Relaxed structures: Fm-3m NaCl(100) on I4/mcm SrS2(112)

6 cells of NaCl(100) on 2 of SrS2(112), with [001] along [11-1]; the film is strained by +3.8% and +3.6% in the plane and −1.3% along its normal. The learned potential PET-MAD placed the film on the substrate, for up to three pairs of terminations. DFT then relaxed up to 6 Å on each side of the interface, with the rest of the substrate held and the rest of the film rigid, and the same atoms of each slab alone.

The interface (42 Cl, 42 Na, 56 S and 28 Sr atoms), relaxed in r2SCAN+rVV10:
168
Lattice="5.7617 0 0 0 17.2615 0 0 0 50.4" pbc="T T F"
S 4.644 6.473 6.547
S 4.644 15.104 6.547
S 3.701 1.102 7.271
S 3.706 3.219 7.27
S 3.701 9.733 7.271
S 3.706 11.85 7.27
Sr 0.785 4.351 7.364
Sr 0.781 8.599 7.366
Sr 0.785 12.982 7.364
Sr 0.781 17.229 7.366
S 3.04 6.478 7.912
S 3.04 15.109 7.912
S 1.259 2.158 9.443
S 1.259 10.789 9.443
Sr 3.385 0.006 10.127
Sr 3.382 4.313 10.126
Sr 3.385 8.637 10.127
Sr 3.382 12.944 10.126
S 0.512 5.419 10.15
S 0.517 7.526 10.15
S 0.512 14.05 10.15
S 0.517 16.156 10.15
S 5.45 2.159 10.856
S 5.45 10.79 10.856
S 3.808 6.473 12.304
S 3.808 15.104 12.304
Sr 0.14 0 13.001
S 3.021 1.106 13.001
S 3.021 3.209 13.001
Sr 0.14 4.315 13.001
Sr 0.14 8.631 13.001
S 3.021 9.737 13.001
S 3.021 11.84 13.001
Sr 0.14 12.946 13.001
S 2.234 6.473 13.697
S 2.234 15.104 13.697
S 0.576 2.158 15.164
S 0.576 10.788 15.164
Sr 2.67 0 15.86
Sr 2.67 4.315 15.86
S 5.551 5.422 15.86
S 5.551 7.524 15.86
Sr 2.67 8.631 15.86
Sr 2.67 12.946 15.86
S 5.551 14.053 15.86
S 5.551 16.155 15.86
S 4.763 2.158 16.557
S 4.763 10.788 16.557
S 3.106 6.473 18.023
S 3.106 15.104 18.023
Sr 5.199 0 18.72
S 2.319 1.106 18.72
S 2.319 3.209 18.72
Sr 5.199 4.315 18.72
Sr 5.199 8.631 18.72
S 2.319 9.737 18.72
S 2.319 11.84 18.72
Sr 5.199 12.946 18.72
S 1.531 6.473 19.416
S 1.531 15.104 19.416
S 5.647 2.158 20.88
S 5.642 10.788 20.873
Sr 1.971 4.324 21.583
S 4.846 5.436 21.556
S 4.837 7.545 21.593
Sr 1.96 8.646 21.579
Sr 1.966 12.934 21.575
S 4.84 14.037 21.593
S 4.85 16.145 21.553
Sr 1.972 17.254 21.584
S 4.075 2.162 22.29
S 4.076 10.795 22.288
S 2.389 6.528 23.741
S 2.397 15.046 23.74
Sr 4.564 17.222 24.35
S 1.606 1.1 24.414
S 1.612 3.221 24.409
Sr 4.568 4.366 24.355
S 1.578 9.734 24.37
S 1.608 11.844 24.361
Sr 4.457 8.676 24.467
Sr 4.487 12.903 24.47
S 0.744 15.136 25.042
S 0.744 6.46 25.057
Cl 5.244 10.846 27.024
Na 2.388 10.84 27.086
Na 2.057 4.865 27.162
Na 2.066 16.738 27.159
Cl 4.896 4.793 27.328
Cl 3.099 8.024 27.307
Cl 3.058 13.631 27.32
Cl 4.911 16.804 27.334
Na 0.235 7.934 27.46
Na 0.174 13.774 27.486
Cl 2.387 2.17 27.634
Na 5.357 2.171 27.625
Cl 2.459 10.818 29.993
Na 5.328 10.824 30.014
Cl 2.342 5.131 30.061
Na 5.224 5.053 30.108
Na 2.663 7.954 30.08
Cl 5.522 7.962 30.104
Na 2.649 13.685 30.084
Cl 5.508 13.681 30.119
Cl 2.341 16.508 30.066
Na 5.222 16.589 30.119
Na 2.423 2.188 30.217
Cl 5.296 2.188 30.241
Cl 2.473 2.189 32.863
Na 5.353 2.189 32.863
Na 2.473 5.066 32.863
Cl 5.353 5.066 32.863
Cl 2.473 7.943 32.863
Na 5.353 7.943 32.863
Na 2.473 10.82 32.863
Cl 5.353 10.82 32.863
Cl 2.473 13.697 32.863
Na 5.353 13.697 32.863
Na 2.473 16.574 32.863
Cl 5.353 16.574 32.863
Na 2.473 2.189 35.602
Cl 5.353 2.189 35.602
Cl 2.473 5.066 35.602
Na 5.353 5.066 35.602
Na 2.473 7.943 35.602
Cl 5.353 7.943 35.602
Cl 2.473 10.82 35.602
Na 5.353 10.82 35.602
Na 2.473 13.697 35.602
Cl 5.353 13.697 35.602
Cl 2.473 16.574 35.602
Na 5.353 16.574 35.602
Cl 2.473 2.189 38.341
Na 5.353 2.189 38.341
Na 2.473 5.066 38.341
Cl 5.353 5.066 38.341
Cl 2.473 7.943 38.341
Na 5.353 7.943 38.341
Na 2.473 10.82 38.341
Cl 5.353 10.82 38.341
Cl 2.473 13.697 38.341
Na 5.353 13.697 38.341
Na 2.473 16.574 38.341
Cl 5.353 16.574 38.341
Na 2.487 2.197 41.103
Cl 5.354 2.188 41.073
Cl 2.473 5.065 41.073
Na 5.368 5.074 41.103
Cl 5.354 7.942 41.073
Na 2.487 7.951 41.103
Cl 2.473 10.819 41.073
Na 5.368 10.828 41.103
Na 2.487 13.705 41.103
Cl 5.354 13.696 41.073
Cl 2.473 16.573 41.073
Na 5.368 16.581 41.103
Na 5.359 2.191 43.774
Na 2.478 5.068 43.774
Na 5.359 7.945 43.774
Na 2.478 10.822 43.774
Na 5.359 13.699 43.774
Na 2.478 16.576 43.774
Cl 2.477 2.188 43.874
Cl 5.358 5.065 43.874
Cl 2.477 7.942 43.874
Cl 5.358 10.819 43.874
Cl 2.477 13.696 43.874
Cl 5.358 16.573 43.874

The strained slab of Fm-3m NaCl(100) alone (42 Cl and 42 Na atoms), relaxed in r2SCAN+rVV10:
84
Lattice="5.7617 0 0 0 17.2615 0 0 0 30.24" pbc="T T F"
Cl 2.467 2.198 6.846
Cl 2.466 7.949 6.85
Cl 5.348 10.826 6.85
Cl 2.465 13.703 6.848
Cl 5.346 16.583 6.849
Na 5.353 2.208 6.94
Cl 5.35 5.07 6.851
Na 5.354 13.705 6.947
Na 2.467 5.07 6.95
Na 5.354 7.956 6.951
Na 2.47 10.83 6.953
Na 2.469 16.582 6.952
Na 2.467 2.195 9.611
Cl 5.345 2.196 9.648
Cl 2.464 5.072 9.649
Na 5.349 5.071 9.615
Na 2.467 7.948 9.612
Cl 5.345 7.949 9.649
Na 5.347 10.827 9.616
Na 2.466 13.703 9.613
Cl 5.345 13.704 9.645
Cl 2.464 16.58 9.648
Na 5.346 16.579 9.614
Cl 2.464 10.827 9.651
Cl 2.461 2.196 12.383
Na 5.342 2.196 12.383
Na 2.461 5.073 12.383
Cl 5.342 5.073 12.383
Cl 2.461 7.95 12.383
Na 5.342 7.95 12.383
Na 2.461 10.827 12.383
Cl 5.342 10.827 12.383
Cl 2.461 13.704 12.383
Na 5.342 13.704 12.383
Na 2.461 16.581 12.383
Cl 5.342 16.581 12.383
Na 2.461 2.196 15.122
Cl 5.342 2.196 15.122
Cl 2.461 5.073 15.122
Na 5.342 5.073 15.122
Na 2.461 7.95 15.122
Cl 5.342 7.95 15.122
Cl 2.461 10.827 15.122
Na 5.342 10.827 15.122
Na 2.461 13.704 15.122
Cl 5.342 13.704 15.122
Cl 2.461 16.581 15.122
Na 5.342 16.581 15.122
Cl 2.461 2.196 17.861
Na 5.342 2.196 17.861
Na 2.461 5.073 17.861
Cl 5.342 5.073 17.861
Cl 2.461 7.95 17.861
Na 5.342 7.95 17.861
Na 2.461 10.827 17.861
Cl 5.342 10.827 17.861
Cl 2.461 13.704 17.861
Na 5.342 13.704 17.861
Na 2.461 16.581 17.861
Cl 5.342 16.581 17.861
Na 2.476 2.204 20.623
Cl 5.343 2.195 20.592
Cl 2.462 5.072 20.592
Na 5.357 5.081 20.623
Cl 5.343 7.949 20.592
Na 2.476 7.958 20.623
Cl 2.462 10.826 20.592
Na 5.357 10.835 20.623
Na 2.476 13.711 20.623
Cl 5.343 13.703 20.592
Cl 2.462 16.58 20.592
Na 5.357 16.588 20.623
Na 5.348 2.198 23.294
Na 2.467 5.075 23.294
Na 5.348 7.952 23.294
Na 2.467 10.829 23.294
Na 5.348 13.706 23.294
Na 2.467 16.583 23.294
Cl 2.466 2.195 23.394
Cl 5.346 5.072 23.394
Cl 2.466 7.949 23.394
Cl 5.346 10.826 23.394
Cl 2.466 13.703 23.394
Cl 5.346 16.58 23.394
